Relaxed surfaces of ReN2Be3O3H (Pm)

Miller indices refer to the conventional cell with roughly a = 4.8 Å, b = 2.8 Å, c = 11.8 Å, beta = 97.8°. A slab's termination, or an adsorbate's site, needn't be the most stable one. Unless it was free, the lattice is the bulk crystal's, which may come from another functional.

A (001) slab (6 Be, 2 H, 4 N, 6 O and 2 Re atoms), relaxed in r2SCAN+rVV10 with the first 8 atoms held:
20
Lattice="2.7576 0 0 0 4.778 0 0 0 25.6391" pbc="T T F"
Be 1.379 0.802 10.967
Be 0 3.179 10.98
O 1.379 0.793 12.62
O 0 3.187 12.627
Be 0 1.59 13.117
Be 1.379 3.983 13.128
N 0 1.589 14.831
N 1.379 3.985 14.847
H 0 3.229 7.318
O 1.379 0.793 8.327
O 0 3.203 8.282
Be 0 1.479 8.786
Be 1.379 4.088 8.824
O 1.379 3.971 10.437
O 0 1.6 10.452
Re 0 0.021 16.086
Re 1.379 2.37 16.088
N 0 1.588 17.332
N 1.379 3.981 17.317
H 1.379 4.009 18.329
